Relaxed structures from a DFT study of these cases:
- a Se vacancy with added 2 H near the interface of amorphous HfO2 on monolayer WSe2
- a Se vacancy near the interface of amorphous HfO2 on monolayer WSe2

They can include metastable forms and reference structures, such as a clean host or a free molecule. Learned potentials proposed many of the starting structures, and made any amorphous part.

A periodic cell (H10Hf50O104Se31W16), relaxed in r2SCAN+rVV10:
211
Lattice="13.1978 0 0 0 11.4296 0 0 0 20.1295" pbc="T T T"
Se 5.236 0.66 1.528
Se 3.521 3.449 1.544
Se 6.942 3.475 1.465
Se 5.21 6.31 1.512
Se 8.593 6.357 1.524
Se 6.947 9.192 1.512
Se 1.95 0.579 1.626
Se 8.554 0.583 1.562
Se 11.866 0.602 1.624
Se 0.297 3.446 1.604
Se 10.249 3.441 1.567
Se 1.919 6.34 1.593
Se 11.878 6.323 1.585
Se 0.297 9.195 1.615
Se 3.547 9.211 1.559
Se 10.24 9.209 1.594
W 6.915 5.373 3.14
W 5.253 8.245 3.147
W 8.54 2.524 3.187
W 5.253 2.603 3.163
W 3.574 5.353 3.204
W 10.217 5.363 3.214
W 8.559 8.249 3.216
W 3.704 11.036 3.221
W 6.808 11.03 3.169
W 1.963 2.504 3.273
W 11.851 2.501 3.281
W 0.292 5.363 3.262
W 1.96 8.241 3.268
W 11.857 8.218 3.27
W 0.31 11.081 3.306
W 10.191 11.097 3.272
H 5.285 11.165 4.21
H 5.248 1.536 4.473
Se 6.92 3.497 4.815
Se 5.261 6.33 4.786
Se 8.536 6.315 4.838
Se 2.068 0.581 4.917
Se 8.421 0.616 4.859
Se 0.301 3.463 4.939
Se 3.619 3.468 4.89
Se 10.165 3.465 4.894
Se 1.953 6.314 4.9
Se 11.833 6.305 4.931
Se 3.669 9.169 4.904
Se 6.866 9.171 4.866
Se 10.187 9.181 4.926
Se 11.837 0.61 4.965
Se 0.308 9.167 4.955
H 5.802 6.727 7.034
H 2.824 5.723 7.188
O 5.481 3.447 7.28
H 8.516 7.041 7.31
H 0.406 0.379 7.518
O 3.548 6.115 7.695
O 0.163 10.883 7.697
O 0.983 2.106 7.759
O 11.022 2.518 7.827
O 6.137 6.359 7.864
O 8.435 7.73 7.985
Hf 6.001 1.776 8.167
O 2.863 9.405 8.176
O 4.068 0.985 8.257
O 8.005 1.389 8.482
O 13.144 5.07 8.479
O 1.075 7.699 8.54
Hf 12.735 3.194 8.612
Hf 5.017 4.751 8.714
O 11.971 8.665 8.905
O 10.721 6.408 9.032
O 6.068 11.165 8.951
Hf 2.433 1.911 9.07
O 3.204 3.817 9.128
Hf 3.018 7.55 9.119
Hf 0.683 9.681 9.104
Hf 10.046 8.274 9.303
O 5.037 8.547 9.339
Hf 4.107 10.502 9.275
Hf 9.977 2.037 9.361
Hf 6.862 7.501 9.466
O 8.812 3.763 9.61
Hf 12.775 6.715 9.559
O 5.828 2.944 9.744
O 9.912 11.23 9.718
O 8.147 9.21 9.844
O 2.13 11.416 9.779
Hf 7.852 11.238 9.886
O 0.88 2.942 10.228
O 6.515 5.516 10.153
O 4.09 6.051 10.217
O 11.793 1.351 10.283
O 11.342 3.66 10.321
Hf 9.962 5.203 10.604
O 1.657 6.264 10.603
O 2.286 9.058 10.611
O 8.825 7.039 10.721
O 13.095 10.597 10.921
Hf 7.358 3.332 11.034
Hf 2.395 4.388 10.991
O 8.418 1.459 11.107
O 3.209 2.11 11.108
O 13.148 8.047 11.193
O 10.52 8.99 11.213
O 4.296 10.782 11.347
O 11.613 6.082 11.401
Hf 11.201 11.115 11.351
O 6.417 7.855 11.571
O 7.087 10.509 11.68
Hf 12.674 2.665 11.809
Hf 1.743 11.022 11.821
Hf 5.26 6.076 11.888
O 8.906 4.347 12.128
Hf 1.742 7.764 12.132
Hf 8.472 8.75 12.064
O 6.313 1.923 12.298
Hf 4.409 1.308 12.429
O 0.911 4.256 12.38
O 3.799 4.677 12.382
O 3.844 7.816 12.442
O 6.389 4.468 12.498
Hf 5.296 9.379 12.588
O 0.792 1.261 12.652
O 11.287 1.252 12.744
Hf 11.721 7.672 12.658
O 9.391 10.675 12.873
Hf 7.662 0.53 13.124
O 1.391 9.523 13.156
O 11.817 3.724 13.345
O 2.977 0.178 13.363
O 9.762 8.055 13.498
O 0.461 7.128 13.612
O 5.625 11.306 13.611
O 7.165 8.943 13.697
O 11.924 9.551 13.661
O 8.576 2.26 13.799
Hf 7.868 4.234 13.939
O 3.707 2.489 13.991
Hf 0.071 5.067 14.134
O 8.002 6.236 14.087
O 5.242 6.311 14.051
Hf 10.557 2.415 14.247
O 11.469 6.209 14.155
Hf 4.276 4.374 14.437
Hf 1.893 1.539 14.469
O 2.672 5.617 14.574
O 4.808 9.01 14.611
O 0.718 3.144 14.839
Hf 10.241 10.049 14.782
O 6.241 3.888 15.061
O 9.63 4.273 15.138
Hf 6.654 7.54 15.077
Hf 0.35 9.41 15.053
O 7.724 11.35 15.106
Hf 9.774 6.504 15.152
O 10.242 0.665 15.292
Hf 3.506 7.307 15.25
O 1.228 11.251 15.442
Hf 5.642 10.74 15.548
O 2.078 8.616 15.776
O 10.173 8.36 15.933
O 11.942 10.314 16.033
O 11.525 2.606 16.097
O 13.174 5.197 16.157
O 7.962 6.84 16.432
O 5.203 7.109 16.395
O 2.303 2.085 16.483
O 4.228 3.995 16.532
O 6.08 1.144 16.623
O 6.693 9.341 16.567
O 12.908 8.021 16.816
O 4.024 11.074 16.798
Hf 8.322 0.788 16.925
O 8.142 2.873 16.855
Hf 0.259 3.227 16.899
Hf 11.415 0.587 17.136
Hf 6.203 3.394 17.058
O 10.223 5.852 17.095
O 2.96 6.59 17.064
O 9.622 10.611 17.153
Hf 10.111 3.736 17.256
Hf 1.956 0.15 17.41
O 0.099 1.194 17.6
Hf 1.697 8.015 17.826
Hf 10.823 8.918 17.789
Hf 12.389 6.134 17.903
O 9.977 1.697 17.985
O 6.463 5.136 18.035
Hf 3.223 3.118 18.095
O 11.915 4.108 18.165
Hf 4.75 6.476 18.217
Hf 8.18 6.429 18.315
O 1.401 9.956 18.32
Hf 5.094 0.5 18.411
O 1.428 3.77 18.38
O 7.32 0.054 18.518
Hf 7.106 9.429 18.519
O 8.888 8.368 18.59
O 5.242 2.578 18.65
O 11.737 10.562 18.71
O 3.128 1.124 18.788
O 9.021 4.574 18.918
O 0.824 6.62 18.874
O 11.306 7.433 18.938
O 6.474 7.498 18.89
O 3.626 8.091 18.907
H 12.675 10.443 18.949
O 3.63 4.982 19.129
H 4.139 8.924 19.118
O 5.279 10.079 19.134
H 2.707 5.297 19.222
H 8.496 3.985 19.477

A periodic cell (H10Hf50O104Se31W16), relaxed in r2SCAN+rVV10:
211
Lattice="13.1978 0 0 0 11.4296 0 0 0 20.1295" pbc="T T T"
Se 5.312 0.596 1.403
Se 8.703 0.599 1.459
Se 6.913 3.411 1.526
Se 10.298 3.453 1.534
Se 8.618 6.322 1.522
Se 7.007 9.171 1.493
Se 1.958 0.588 1.563
Se 11.94 0.593 1.596
Se 3.628 3.434 1.556
Se 0.343 3.471 1.564
Se 2.014 6.325 1.609
Se 5.27 6.31 1.552
Se 11.938 6.313 1.583
Se 0.374 9.173 1.601
Se 10.307 9.174 1.566
Se 3.624 9.254 1.599
W 8.635 2.458 3.15
W 7.008 11.13 3.069
W 5.166 2.354 3.17
W 1.982 2.498 3.231
W 11.905 2.509 3.243
W 3.653 5.322 3.234
W 6.959 5.349 3.163
W 10.26 5.356 3.204
W 8.625 8.233 3.194
W 5.33 8.276 3.164
W 10.261 11.079 3.228
W 3.682 11.27 3.172
W 0.357 5.357 3.256
W 2.025 8.24 3.261
W 11.923 8.212 3.254
W 0.375 11.072 3.283
H 5.755 0.511 4.089
Se 6.911 3.347 4.755
Se 5.329 6.345 4.807
Se 8.586 6.304 4.844
Se 3.732 9.313 4.839
Se 6.953 9.27 4.809
Se 2.071 0.637 4.936
Se 8.553 0.609 4.852
Se 11.894 0.607 4.918
Se 3.647 3.365 4.906
Se 0.341 3.46 4.916
Se 10.213 3.452 4.865
Se 2.022 6.311 4.902
Se 11.887 6.299 4.914
Se 0.375 9.16 4.939
Se 10.249 9.171 4.899
H 3.575 0.857 7.027
H 2.989 5.825 6.95
H 5.888 6.673 7.018
O 5.476 3.494 7.274
H 8.495 7.1 7.272
H 0.361 0.383 7.484
O 3.53 6.068 7.719
O 0.147 10.888 7.692
O 0.944 2.107 7.785
O 10.982 2.537 7.841
O 3.96 0.984 7.918
O 6.148 6.349 7.896
O 8.408 7.758 7.979
Hf 6.086 1.82 8.083
O 2.869 9.368 8.142
O 8.011 1.37 8.429
O 13.111 5.071 8.531
O 1.027 7.702 8.522
Hf 12.687 3.199 8.621
Hf 5.007 4.752 8.728
O 11.939 8.699 8.905
O 10.685 6.438 9.028
Hf 2.354 1.928 9.12
Hf 2.957 7.515 9.078
Hf 0.662 9.69 9.092
O 5.922 11.346 9.051
O 3.232 3.76 9.203
Hf 10.016 8.31 9.284
Hf 4.084 10.391 9.335
Hf 9.959 2.04 9.385
O 5.04 8.559 9.368
Hf 6.873 7.485 9.479
O 8.781 3.764 9.611
Hf 12.724 6.74 9.56
O 5.841 2.902 9.7
O 2.159 11.391 9.713
O 8.1 9.243 9.831
O 9.876 11.251 9.753
Hf 7.803 11.262 9.902
O 0.88 2.947 10.237
O 6.48 5.486 10.181
O 4.052 6.064 10.212
O 11.795 1.362 10.268
O 11.31 3.664 10.339
Hf 9.928 5.214 10.595
O 1.623 6.3 10.59
O 2.302 9.057 10.567
O 8.776 7.055 10.69
O 13.118 10.63 10.9
Hf 7.318 3.351 11.045
Hf 2.351 4.463 10.984
O 8.379 1.475 11.078
O 3.183 1.912 11.101
O 13.124 8.071 11.185
O 10.489 9 11.202
O 11.575 6.102 11.39
O 4.238 10.719 11.401
Hf 11.211 11.117 11.351
O 6.395 7.846 11.584
O 7.057 10.52 11.689
Hf 12.657 2.676 11.824
Hf 1.78 11.08 11.806
Hf 5.224 6.078 11.901
O 8.866 4.374 12.12
Hf 1.721 7.819 12.13
Hf 8.452 8.761 12.071
O 6.301 1.925 12.309
O 0.883 4.283 12.369
O 3.764 4.664 12.365
Hf 4.412 1.277 12.479
O 6.345 4.466 12.52
O 3.814 7.809 12.461
O 0.792 1.281 12.648
Hf 5.28 9.357 12.628
O 11.275 1.263 12.725
Hf 11.699 7.683 12.663
O 9.367 10.677 12.875
Hf 7.651 0.528 13.149
O 1.378 9.569 13.122
O 2.966 0.173 13.41
O 11.81 3.731 13.354
O 9.742 8.039 13.478
O 0.453 7.162 13.611
O 11.9 9.566 13.642
O 5.616 11.295 13.637
O 7.155 8.935 13.709
O 8.569 2.264 13.776
Hf 7.848 4.235 13.95
O 3.691 2.494 13.986
O 7.983 6.232 14.101
O 5.218 6.307 14.055
Hf 0.073 5.086 14.152
O 11.466 6.216 14.154
Hf 10.545 2.425 14.252
Hf 4.263 4.371 14.445
Hf 1.877 1.543 14.488
O 2.643 5.603 14.569
O 4.793 8.999 14.634
O 0.705 3.155 14.836
Hf 10.215 10.059 14.797
Hf 0.334 9.418 15.041
O 6.227 3.876 15.066
O 9.615 4.265 15.13
Hf 6.644 7.538 15.109
O 7.724 11.352 15.117
Hf 9.763 6.494 15.159
O 10.257 0.668 15.267
Hf 3.482 7.293 15.258
O 1.203 11.253 15.444
Hf 5.628 10.728 15.587
O 2.05 8.607 15.762
O 10.159 8.352 15.922
O 11.933 10.305 16.023
O 11.51 2.611 16.098
O 13.161 5.202 16.166
O 7.956 6.82 16.445
O 5.183 7.088 16.4
O 2.29 2.085 16.482
O 4.213 3.991 16.526
O 6.073 1.123 16.649
O 6.688 9.329 16.584
O 8.129 2.86 16.849
O 12.878 8.017 16.83
O 4.003 11.073 16.806
Hf 0.243 3.226 16.905
Hf 8.306 0.776 16.956
Hf 11.408 0.582 17.126
Hf 6.195 3.395 17.071
O 10.225 5.834 17.084
O 2.935 6.583 17.063
O 9.623 10.604 17.108
Hf 10.095 3.728 17.266
Hf 1.95 0.145 17.414
O 0.086 1.194 17.596
Hf 1.674 8.01 17.831
Hf 10.818 8.901 17.784
Hf 12.376 6.12 17.925
O 9.966 1.68 17.981
O 6.445 5.132 18.036
Hf 3.211 3.121 18.099
O 11.902 4.093 18.171
Hf 4.729 6.474 18.232
Hf 8.165 6.425 18.339
O 1.385 9.952 18.311
Hf 5.082 0.501 18.447
O 1.414 3.776 18.375
O 7.319 0.041 18.545
O 5.223 2.586 18.645
O 8.876 8.364 18.572
Hf 7.085 9.417 18.567
O 11.709 10.558 18.697
O 3.112 1.13 18.788
O 9.002 4.563 18.915
O 0.81 6.619 18.886
O 11.278 7.415 18.938
O 6.457 7.482 18.893
O 3.596 8.081 18.902
H 12.633 10.45 18.984
O 3.616 4.977 19.133
H 4.094 8.91 19.145
O 5.248 10.059 19.101
H 2.699 5.296 19.256
H 8.506 3.989 19.518

A periodic cell (H10Hf50O104Se31W16, charge +1, net moment 1 μB), relaxed in r2SCAN+rVV10:
211
Lattice="13.1978 0 0 0 11.4296 0 0 0 20.1295" pbc="T T T"
Se 5.237 0.616 1.384
Se 8.575 0.577 1.491
Se 3.526 3.445 1.506
Se 6.878 3.448 1.461
Se 10.222 3.441 1.53
Se 0.263 3.454 1.548
Se 5.201 6.326 1.506
Se 8.555 6.335 1.518
Se 6.937 9.179 1.484
Se 1.918 0.563 1.557
Se 11.85 0.589 1.582
Se 1.917 6.342 1.572
Se 11.856 6.31 1.569
Se 0.286 9.173 1.585
Se 3.541 9.239 1.558
Se 10.223 9.179 1.565
W 5.175 2.453 3.083
W 8.531 2.483 3.14
W 6.876 5.358 3.135
W 5.243 8.272 3.14
W 6.831 11.075 3.087
W 1.914 2.477 3.202
W 11.827 2.496 3.236
W 10.188 5.348 3.197
W 0.284 5.354 3.234
W 3.571 5.357 3.181
W 1.947 8.246 3.247
W 8.54 8.24 3.197
W 11.843 8.208 3.246
W 10.18 11.075 3.23
W 3.681 11.163 3.172
W 0.296 11.069 3.267
H 5.274 0.654 4.018
Se 6.855 3.392 4.744
Se 8.428 0.6 4.824
Se 3.575 3.406 4.795
Se 5.242 6.344 4.78
Se 8.506 6.3 4.827
Se 6.848 9.237 4.827
Se 2.02 0.599 4.887
Se 11.82 0.601 4.919
Se 0.278 3.447 4.893
Se 10.137 3.441 4.86
Se 1.946 6.312 4.881
Se 11.819 6.29 4.903
Se 0.294 9.163 4.93
Se 10.172 9.17 4.899
Se 3.66 9.257 4.853
H 4.751 3.484 6.488
H 5.861 6.648 7.045
H 2.846 5.702 7.215
O 5.351 3.463 7.257
H 8.506 7.055 7.314
H 0.421 0.393 7.507
O 3.576 6.109 7.702
O 0.166 10.906 7.702
O 1.034 2.149 7.754
O 11.06 2.502 7.831
O 6.184 6.301 7.891
O 8.424 7.744 7.989
O 4.088 1.004 8.235
Hf 6.063 1.7 8.16
O 2.858 9.442 8.163
O 8.039 1.358 8.45
O 13.164 5.078 8.485
O 1.083 7.705 8.538
Hf 12.76 3.205 8.61
Hf 5.011 4.83 8.859
O 11.977 8.675 8.899
O 10.725 6.424 9.019
O 6.077 11.24 8.999
Hf 2.459 1.927 9.081
Hf 3.031 7.597 9.083
Hf 0.681 9.693 9.1
O 3.228 3.859 9.2
Hf 10.046 8.291 9.296
O 5.088 8.632 9.268
Hf 4.106 10.524 9.278
Hf 10.011 2.033 9.37
Hf 12.771 6.729 9.546
Hf 6.858 7.521 9.476
O 5.919 2.979 9.624
O 8.834 3.752 9.601
O 9.937 11.2 9.725
O 2.144 0.009 9.782
O 8.143 9.214 9.845
Hf 7.896 11.241 9.913
O 0.874 2.911 10.239
O 6.555 5.472 10.22
O 4.247 6.246 10.168
O 11.782 1.334 10.323
O 11.353 3.653 10.315
Hf 9.967 5.209 10.583
O 1.75 6.247 10.603
O 2.312 9.059 10.596
O 8.827 7.044 10.71
O 13.108 10.586 10.922
Hf 7.381 3.349 11.044
O 8.464 1.468 11.09
O 3.227 2.124 11.113
Hf 2.334 4.343 11.051
O 13.177 8.025 11.177
O 10.532 8.977 11.212
O 4.298 10.788 11.35
O 11.617 6.082 11.386
Hf 11.213 11.089 11.381
O 6.424 7.875 11.564
O 7.102 10.515 11.685
Hf 12.647 2.638 11.826
Hf 1.755 11.017 11.829
Hf 5.294 6.099 11.931
O 8.888 4.38 12.112
Hf 1.772 7.75 12.123
Hf 8.482 8.742 12.075
O 6.321 1.894 12.217
O 3.798 4.735 12.34
Hf 4.418 1.305 12.434
O 0.873 4.231 12.404
O 6.361 4.432 12.538
O 3.862 7.834 12.466
O 0.802 1.255 12.647
Hf 5.306 9.395 12.603
Hf 11.738 7.665 12.652
O 11.301 1.226 12.785
O 9.398 10.674 12.871
Hf 7.673 0.532 13.128
O 1.401 9.51 13.15
O 11.782 3.719 13.342
O 2.984 0.181 13.37
O 9.779 8.06 13.499
O 0.475 7.091 13.58
O 11.936 9.554 13.642
O 5.635 11.324 13.617
O 7.172 8.948 13.696
O 8.57 2.277 13.772
O 3.707 2.514 13.966
Hf 7.88 4.256 13.95
Hf 0.038 5.061 14.149
O 5.269 6.328 14.059
O 8.012 6.258 14.083
O 11.467 6.212 14.152
Hf 10.547 2.41 14.267
Hf 4.311 4.379 14.434
Hf 1.895 1.55 14.469
O 2.713 5.614 14.571
O 4.819 9.026 14.621
O 0.693 3.133 14.839
Hf 10.255 10.054 14.783
Hf 0.359 9.43 15.048
O 6.27 3.904 15.082
O 9.631 4.276 15.146
Hf 6.668 7.563 15.1
O 7.726 11.36 15.106
Hf 9.779 6.513 15.164
Hf 3.514 7.314 15.25
O 10.209 0.668 15.319
O 1.235 11.258 15.435
Hf 5.649 10.75 15.557
O 2.07 8.612 15.769
O 10.171 8.372 15.936
O 11.947 10.337 16.01
O 11.52 2.604 16.108
O 13.171 5.198 16.163
O 7.97 6.827 16.439
O 5.207 7.119 16.4
O 2.307 2.092 16.473
O 4.242 3.991 16.517
O 6.088 1.148 16.632
O 6.714 9.345 16.561
O 12.893 8.031 16.826
O 4.025 11.083 16.793
Hf 8.332 0.786 16.935
O 8.153 2.868 16.864
Hf 0.257 3.223 16.907
Hf 6.216 3.397 17.072
O 10.238 5.853 17.098
O 2.962 6.596 17.06
Hf 11.415 0.584 17.155
O 9.631 10.61 17.186
Hf 10.115 3.736 17.27
Hf 1.965 0.154 17.406
O 0.104 1.195 17.601
Hf 1.696 8.016 17.825
Hf 10.828 8.91 17.8
Hf 12.389 6.133 17.913
O 9.985 1.699 18.006
O 6.46 5.138 18.05
Hf 3.229 3.123 18.083
O 11.92 4.106 18.176
Hf 4.748 6.485 18.22
Hf 8.176 6.428 18.329
O 1.402 9.96 18.313
Hf 5.098 0.503 18.414
O 1.433 3.768 18.38
O 7.32 0.055 18.528
Hf 7.114 9.431 18.522
O 8.891 8.359 18.596
O 5.239 2.585 18.652
O 11.771 10.545 18.702
O 3.128 1.132 18.783
O 9.019 4.574 18.924
O 0.83 6.619 18.875
O 6.474 7.501 18.89
O 3.617 8.09 18.916
H 12.717 10.417 18.911
O 11.309 7.428 18.954
O 3.625 4.987 19.119
H 4.135 8.924 19.113
O 5.274 10.065 19.101
H 2.7 5.301 19.198
H 8.49 3.98 19.474

A periodic cell (H10Hf50O104Se31W16, net moment 2 μB), relaxed in r2SCAN+rVV10:
211
Lattice="13.1978 0 0 0 11.4296 0 0 0 20.1295" pbc="T T T"
Se 5.227 0.611 1.379
Se 6.912 3.456 1.445
Se 1.888 0.573 1.538
Se 8.591 0.588 1.484
Se 3.532 3.42 1.523
Se 10.239 3.447 1.531
Se 5.207 6.316 1.507
Se 8.561 6.341 1.515
Se 3.54 9.197 1.54
Se 6.932 9.191 1.493
Se 11.85 0.591 1.585
Se 0.273 3.452 1.553
Se 1.922 6.323 1.576
Se 11.865 6.307 1.572
Se 0.285 9.165 1.581
Se 10.226 9.184 1.566
W 5.26 2.452 3.078
W 8.549 2.491 3.14
W 6.89 5.349 3.134
W 5.236 8.261 3.139
W 3.635 11.121 3.133
W 6.855 11.13 3.088
W 1.904 2.459 3.206
W 11.838 2.499 3.238
W 0.289 5.347 3.241
W 3.582 5.345 3.178
W 10.196 5.353 3.197
W 1.949 8.233 3.241
W 8.545 8.244 3.192
W 11.845 8.206 3.245
W 10.18 11.082 3.231
W 0.296 11.062 3.258
H 5.237 0.613 3.979
Se 8.442 0.619 4.839
Se 3.611 3.377 4.772
Se 6.89 3.394 4.767
Se 5.252 6.335 4.777
Se 8.511 6.309 4.825
Se 3.655 9.249 4.85
Se 6.849 9.26 4.808
Se 2.021 0.576 4.884
Se 11.827 0.599 4.915
Se 0.286 3.443 4.901
Se 10.152 3.449 4.859
Se 1.959 6.301 4.88
Se 11.824 6.292 4.905
Se 0.3 9.157 4.922
Se 10.173 9.172 4.896
H 4.74 3.491 6.472
H 5.898 6.62 7.032
H 2.929 5.8 7.081
O 5.327 3.465 7.257
H 8.497 7.092 7.29
H 0.42 0.39 7.485
O 3.586 6.128 7.714
O 0.158 10.915 7.721
O 1.037 2.151 7.76
O 11.058 2.505 7.836
O 6.202 6.29 7.894
O 8.42 7.758 7.99
Hf 6.068 1.701 8.133
O 4.092 1.007 8.245
O 2.847 9.447 8.181
O 8.041 1.362 8.455
O 13.159 5.079 8.507
O 1.079 7.707 8.547
Hf 12.761 3.203 8.607
Hf 5.01 4.828 8.853
O 11.973 8.679 8.907
O 10.72 6.428 9.021
O 6.082 11.241 8.985
Hf 2.462 1.93 9.082
Hf 3.027 7.597 9.085
Hf 0.682 9.698 9.103
O 3.228 3.862 9.211
Hf 10.041 8.295 9.294
O 5.09 8.639 9.27
Hf 4.11 10.528 9.28
Hf 10.007 2.033 9.369
Hf 6.855 7.52 9.473
O 5.926 2.974 9.609
O 8.831 3.753 9.602
Hf 12.765 6.734 9.55
O 9.931 11.199 9.727
O 2.145 0.015 9.792
O 8.138 9.216 9.852
Hf 7.889 11.244 9.914
O 0.871 2.909 10.242
O 6.553 5.464 10.226
O 4.256 6.257 10.163
O 11.78 1.331 10.32
O 11.346 3.651 10.32
Hf 9.962 5.209 10.582
O 1.759 6.251 10.61
O 2.304 9.065 10.612
O 8.821 7.044 10.708
O 13.101 10.584 10.928
Hf 7.372 3.349 11.04
O 8.459 1.468 11.093
O 3.227 2.13 11.12
Hf 2.33 4.342 11.053
O 13.173 8.021 11.185
O 10.527 8.978 11.214
O 11.609 6.081 11.389
O 4.308 10.789 11.351
Hf 11.207 11.09 11.38
O 6.422 7.875 11.567
O 7.097 10.517 11.69
Hf 12.643 2.636 11.824
Hf 1.747 11.01 11.834
Hf 5.292 6.099 11.932
O 8.88 4.382 12.111
Hf 1.77 7.75 12.13
Hf 8.479 8.742 12.075
O 6.316 1.891 12.217
O 3.796 4.739 12.339
Hf 4.415 1.301 12.435
O 0.867 4.231 12.403
O 6.353 4.428 12.54
O 3.861 7.836 12.472
O 0.796 1.253 12.649
Hf 5.308 9.395 12.612
Hf 11.733 7.664 12.657
O 11.294 1.228 12.78
O 9.394 10.673 12.875
Hf 7.668 0.53 13.134
O 1.393 9.507 13.156
O 11.777 3.719 13.339
O 2.98 0.177 13.37
O 9.773 8.055 13.498
O 0.47 7.087 13.583
O 5.632 11.323 13.629
O 7.171 8.946 13.7
O 11.931 9.548 13.65
O 8.566 2.277 13.77
O 3.704 2.512 13.967
Hf 7.875 4.256 13.95
Hf 0.032 5.059 14.147
O 5.269 6.327 14.062
O 8.005 6.256 14.09
O 11.461 6.209 14.153
Hf 10.542 2.412 14.267
Hf 4.31 4.376 14.435
Hf 1.892 1.547 14.472
O 2.712 5.611 14.568
O 4.822 9.024 14.63
O 0.688 3.129 14.834
Hf 10.249 10.055 14.792
O 6.267 3.896 15.081
O 9.625 4.273 15.142
Hf 6.669 7.566 15.114
Hf 0.354 9.423 15.059
O 7.726 11.362 15.111
Hf 9.774 6.51 15.168
O 10.217 0.669 15.31
Hf 3.517 7.308 15.252
O 1.232 11.257 15.437
Hf 5.647 10.748 15.575
O 2.075 8.609 15.762
O 10.171 8.368 15.937
O 11.945 10.336 16.013
O 11.516 2.607 16.105
O 13.171 5.195 16.158
O 7.972 6.825 16.447
O 5.207 7.111 16.404
O 2.301 2.095 16.472
O 4.24 3.988 16.516
O 6.089 1.144 16.646
O 6.714 9.347 16.578
O 12.9 8.028 16.81
O 4.021 11.089 16.798
Hf 8.325 0.784 16.947
O 8.15 2.865 16.86
Hf 0.257 3.22 16.904
Hf 6.215 3.399 17.077
O 10.246 5.846 17.088
O 2.959 6.586 17.055
Hf 11.414 0.585 17.152
O 9.63 10.611 17.167
Hf 10.112 3.736 17.271
Hf 1.967 0.156 17.408
O 0.101 1.196 17.599
Hf 1.698 8.014 17.819
Hf 10.817 8.91 17.804
Hf 12.39 6.128 17.909
O 9.981 1.695 18.002
O 6.458 5.14 18.046
Hf 3.227 3.129 18.092
O 11.919 4.102 18.172
Hf 4.743 6.484 18.228
Hf 8.169 6.432 18.345
O 1.397 9.958 18.296
Hf 5.097 0.511 18.44
O 1.429 3.778 18.371
O 7.321 0.055 18.541
O 8.887 8.364 18.59
Hf 7.103 9.432 18.558
O 5.237 2.595 18.652
O 11.755 10.549 18.7
O 3.125 1.139 18.781
O 9.019 4.577 18.918
O 0.827 6.622 18.867
O 11.305 7.423 18.94
O 6.47 7.498 18.89
O 3.615 8.099 18.884
H 12.692 10.427 18.943
O 3.626 4.987 19.12
H 4.127 8.931 19.105
O 5.258 10.062 19.088
H 2.706 5.3 19.233
H 8.521 3.995 19.51
